Relaxed structures: Pnma SrHfO3(010) on Ima2 Sr2In2O5(100)

1 cell of SrHfO3(010) on 1 of Sr2In2O5(100), with [001] along [001]; the film is strained by +4.8% and +1.0% in the plane and −1.3% along its normal. The learned potential PET-MAD placed the film on the substrate, for up to three pairs of terminations. DFT then relaxed up to 6 Å on each side of the interface, with the rest of the substrate held and the rest of the film rigid, and the same atoms of each slab alone.

The interface (10 Hf, 12 In, 60 O and 22 Sr atoms), relaxed in r2SCAN+rVV10:
104
Lattice="5.8194 0 0 0 6.0588 0 0 0 57.6" pbc="T T F"
O 2.901 3.75 6.863
In 2.843 5.621 7.198
O 2.644 0.558 8.881
O 5.486 2.569 9.074
Sr 3.045 2.961 9.257
Sr 0.003 0.275 9.553
O 1.442 4.578 10.884
O 4.338 4.659 10.896
In 5.775 3.071 11.085
In 2.863 0.038 11.228
O 1.397 1.531 11.433
O 4.327 1.492 11.514
Sr 2.935 3.174 12.85
Sr 0.026 5.915 12.85
O 5.522 3.508 13.343
O 2.612 5.58 13.343
In 3.099 0.377 15.115
O 5.189 0.711 15.115
O 2.279 2.318 15.115
In 0.189 2.652 15.115
O 5.522 3.508 16.886
O 2.612 5.58 16.886
Sr 2.935 3.174 17.38
Sr 0.026 5.915 17.38
O 4.338 1.479 18.811
O 1.429 1.55 18.811
In 2.86 0 19.078
In 5.77 3.029 19.078
O 1.429 4.509 19.345
O 4.338 4.579 19.345
Sr 0.026 0.144 20.776
Sr 2.935 2.885 20.776
O 2.612 0.479 21.27
O 5.522 2.551 21.27
In 0.189 3.407 23.041
O 2.279 3.741 23.041
O 5.189 5.347 23.041
In 3.099 5.682 23.041
O 2.612 0.479 24.813
O 5.522 2.551 24.813
Sr 5.775 0.137 25.331
Sr 3.021 2.863 25.292
O 1.438 4.385 26.35
In 2.744 5.942 26.845
O 4.352 4.632 26.884
In 5.814 3.042 27.071
O 4.182 1.54 27.264
O 1.26 1.249 27.443
Sr 5.375 6.031 28.865
O 0.631 3.774 29.035
Sr 2.773 2.619 29.071
O 3.637 4.534 30.288
O 4.775 1.544 30.546
In 5.334 3.471 30.731
O 0.113 4.294 32.508
Sr 2.584 4.54 32.534
O 2.066 0.914 32.565
Sr 5.476 0.916 32.764
O 3.889 2.721 34.153
O 4.032 5.695 34.322
Hf 2.516 1.139 34.483
Hf 5.437 4.084 34.563
O 0.928 2.494 34.836
O 1.118 5.548 34.871
O 2.945 1.235 36.549
Sr 2.481 3.977 36.543
O 5.003 4.187 36.546
Sr 5.465 0.914 36.575
O 0.912 2.463 38.263
O 1.225 5.49 38.264
Hf 2.523 1.105 38.549
Hf 5.433 4.136 38.549
O 3.82 2.781 38.833
O 4.137 5.812 38.836
O 2.11 0.986 40.559
Sr 5.399 1.29 40.56
O 0.026 4.015 40.559
Sr 2.555 4.318 40.56
O 3.823 2.779 42.283
O 4.138 5.811 42.283
Hf 2.523 1.105 42.569
Hf 5.433 4.136 42.569
O 0.914 2.463 42.856
O 1.227 5.49 42.854
Sr 5.465 0.923 44.578
O 2.936 1.222 44.578
Sr 2.49 3.951 44.58
O 5.019 4.254 44.578
O 0.912 2.463 46.302
O 1.225 5.49 46.302
Hf 2.535 1.06 46.565
Hf 5.415 4.091 46.567
O 3.813 2.786 46.861
O 4.143 5.816 46.864
O 2.17 1.083 48.597
O 5.791 4.1 48.597
Sr 5.391 1.116 48.756
Sr 2.563 4.143 48.76
O 3.981 2.612 50.354
O 3.98 5.642 50.352
Hf 2.464 1.1 50.508
Hf 5.492 4.128 50.507
O 1.075 2.618 50.709
O 1.065 5.647 50.7

The strained slab of Pnma SrHfO3(010) alone (10 Hf, 30 O and 10 Sr atoms), relaxed in r2SCAN+rVV10:
50
Lattice="5.8194 0 0 0 6.0588 0 0 0 32" pbc="T T F"
O 2.094 0.869 6.921
O 0.03 3.898 6.921
Sr 5.546 1.413 7.106
Sr 2.397 4.442 7.106
O 3.745 2.831 8.612
O 4.198 5.859 8.611
Hf 2.532 1.138 8.869
Hf 5.41 4.168 8.869
O 0.855 2.377 9.187
O 1.27 5.405 9.188
O 2.937 1.183 10.916
O 5.007 4.216 10.916
Sr 5.463 0.88 10.952
Sr 2.481 3.909 10.953
O 0.906 2.433 12.635
O 1.219 5.46 12.636
Hf 2.517 1.076 12.922
Hf 5.427 4.106 12.922
O 3.814 2.751 13.205
O 4.13 5.782 13.208
O 2.103 0.956 14.931
Sr 5.393 1.261 14.932
O 0.02 3.986 14.931
Sr 2.549 4.288 14.932
O 3.817 2.749 16.655
O 4.132 5.782 16.655
Hf 2.517 1.076 16.941
Hf 5.427 4.106 16.942
O 0.907 2.433 17.229
O 1.221 5.46 17.226
Sr 5.459 0.893 18.95
O 2.93 1.193 18.951
Sr 2.484 3.921 18.952
O 5.013 4.224 18.95
O 0.906 2.433 20.674
O 1.219 5.46 20.675
Hf 2.529 1.03 20.938
Hf 5.409 4.061 20.939
O 3.807 2.756 21.233
O 4.137 5.787 21.237
O 2.164 1.054 22.97
O 5.785 4.07 22.969
Sr 5.385 1.086 23.129
Sr 2.557 4.114 23.132
O 3.975 2.582 24.726
O 3.974 5.612 24.725
Hf 2.458 1.07 24.88
Hf 5.485 4.098 24.879
O 1.069 2.588 25.081
O 1.059 5.617 25.073

The interface (10 Hf, 12 In, 60 O and 22 Sr atoms), relaxed in r2SCAN+rVV10:
104
Lattice="5.8194 0 0 0 6.0588 0 0 0 57.6" pbc="T T F"
O 2.901 3.75 6.752
In 2.843 5.621 7.086
O 2.644 0.558 8.77
O 5.486 2.569 8.962
Sr 3.045 2.961 9.146
Sr 0.003 0.275 9.442
O 1.442 4.578 10.772
O 4.338 4.659 10.785
In 5.775 3.071 10.973
In 2.863 0.038 11.117
O 1.397 1.531 11.322
O 4.327 1.492 11.403
Sr 2.935 3.174 12.738
Sr 0.026 5.915 12.738
O 5.522 3.508 13.232
O 2.612 5.58 13.232
In 3.099 0.377 15.004
O 5.189 0.711 15.004
O 2.279 2.318 15.004
In 0.189 2.652 15.004
O 5.522 3.508 16.775
O 2.612 5.58 16.775
Sr 2.935 3.174 17.269
Sr 0.026 5.915 17.269
O 4.338 1.479 18.7
O 1.429 1.55 18.7
In 2.86 0 18.967
In 5.77 3.029 18.967
O 1.429 4.509 19.234
O 4.338 4.579 19.234
Sr 0.026 0.144 20.665
Sr 2.935 2.885 20.665
O 2.612 0.479 21.159
O 5.522 2.551 21.159
In 0.189 3.407 22.93
O 2.279 3.741 22.93
O 5.189 5.347 22.93
In 3.099 5.682 22.93
O 2.612 0.479 24.701
O 5.522 2.551 24.701
Sr 0.017 0.166 25.162
Sr 2.93 2.889 25.204
O 1.38 4.549 26.615
O 4.318 4.56 26.56
In 2.863 6.027 26.816
In 5.769 3.03 27.008
O 4.359 1.411 27.174
O 1.461 1.534 27.164
Sr 0.037 5.859 28.485
Sr 3.003 3.031 28.665
O 5.454 3.596 29.093
O 2.53 5.419 29.097
O 2.869 1.991 30.863
In 2.978 5.969 30.901
O 4.466 0.154 32.354
O 1.68 0.134 32.684
Hf 2.984 2.125 32.791
Hf 0.084 4.865 32.855
O 4.472 3.41 33.101
O 1.503 3.368 33.261
Sr 3.023 5.059 34.701
O 5.682 5.293 34.744
O 3.31 1.49 34.764
Sr 0.052 1.872 34.79
O 1.712 3.569 36.459
O 1.382 0.566 36.627
Hf 2.995 1.848 36.751
Hf 0.138 4.92 36.782
O 4.627 3.272 36.876
O 4.332 0.227 37.115
Sr 0.092 1.695 38.771
O 2.621 1.998 38.77
Sr 3.067 4.726 38.77
O 0.538 5.026 38.77
O 4.333 0.207 40.493
O 4.647 3.234 40.494
Hf 3.035 1.88 40.78
Hf 0.125 4.908 40.78
O 1.422 0.525 41.063
O 1.739 3.556 41.066
O 3.447 1.76 42.789
Sr 0.157 2.062 42.79
O 5.531 4.789 42.789
Sr 3.001 5.093 42.79
O 1.425 0.523 44.513
O 1.74 3.556 44.513
Hf 3.035 1.88 44.8
Hf 0.125 4.909 44.799
O 4.335 0.207 45.087
O 4.648 3.234 45.084
Sr 0.093 1.677 46.778
O 2.614 1.997 46.801
Sr 3.068 4.707 46.777
O 0.548 5.024 46.801
O 4.282 0.147 48.536
O 4.698 3.177 48.534
Hf 3.016 1.935 48.856
Hf 0.141 4.964 48.854
O 1.355 0.595 49.109
O 1.804 3.625 49.112
Sr 0.004 2.21 50.621
Sr 3.156 5.238 50.622
O 3.458 1.667 50.801
O 5.52 4.699 50.801

The strained slab of Pnma SrHfO3(010) alone (10 Hf, 30 O and 10 Sr atoms), relaxed in r2SCAN+rVV10:
50
Lattice="5.8194 0 0 0 6.0588 0 0 0 32" pbc="T T F"
O 4.473 0.385 6.912
O 4.481 3.416 6.91
Hf 3.085 1.908 7.125
Hf 0.051 4.938 7.125
O 1.563 0.393 7.292
O 1.574 3.424 7.292
Sr 0.166 1.929 8.881
Sr 2.971 4.958 8.883
O 3.395 1.887 9.031
O 5.56 4.915 9.031
O 1.435 0.525 10.757
O 1.7 3.555 10.756
Hf 3.012 1.866 11.062
Hf 0.124 4.895 11.062
O 4.35 0.265 11.341
O 4.605 3.294 11.342
Sr 0.08 1.712 13.05
O 2.609 2.015 13.049
Sr 3.055 4.743 13.049
O 0.526 5.042 13.049
O 4.321 0.224 14.772
O 4.635 3.251 14.773
Hf 3.023 1.897 15.059
Hf 0.113 4.925 15.059
O 1.409 0.542 15.342
O 1.726 3.573 15.345
O 3.435 1.776 17.068
Sr 0.145 2.079 17.069
O 5.519 4.806 17.068
Sr 2.989 5.11 17.069
O 1.413 0.54 18.792
O 1.728 3.572 18.792
Hf 3.023 1.897 19.079
Hf 0.113 4.925 19.078
O 4.323 0.224 19.366
O 4.636 3.251 19.363
Sr 0.081 1.694 21.057
O 2.602 2.014 21.08
Sr 3.056 4.724 21.055
O 0.536 5.041 21.08
O 4.269 0.164 22.815
O 4.686 3.194 22.813
Hf 3.004 1.952 23.135
Hf 0.129 4.981 23.133
O 1.343 0.612 23.388
O 1.791 3.642 23.391
Sr 5.811 2.227 24.9
Sr 3.144 5.255 24.901
O 3.446 1.684 25.08
O 5.508 4.716 25.08
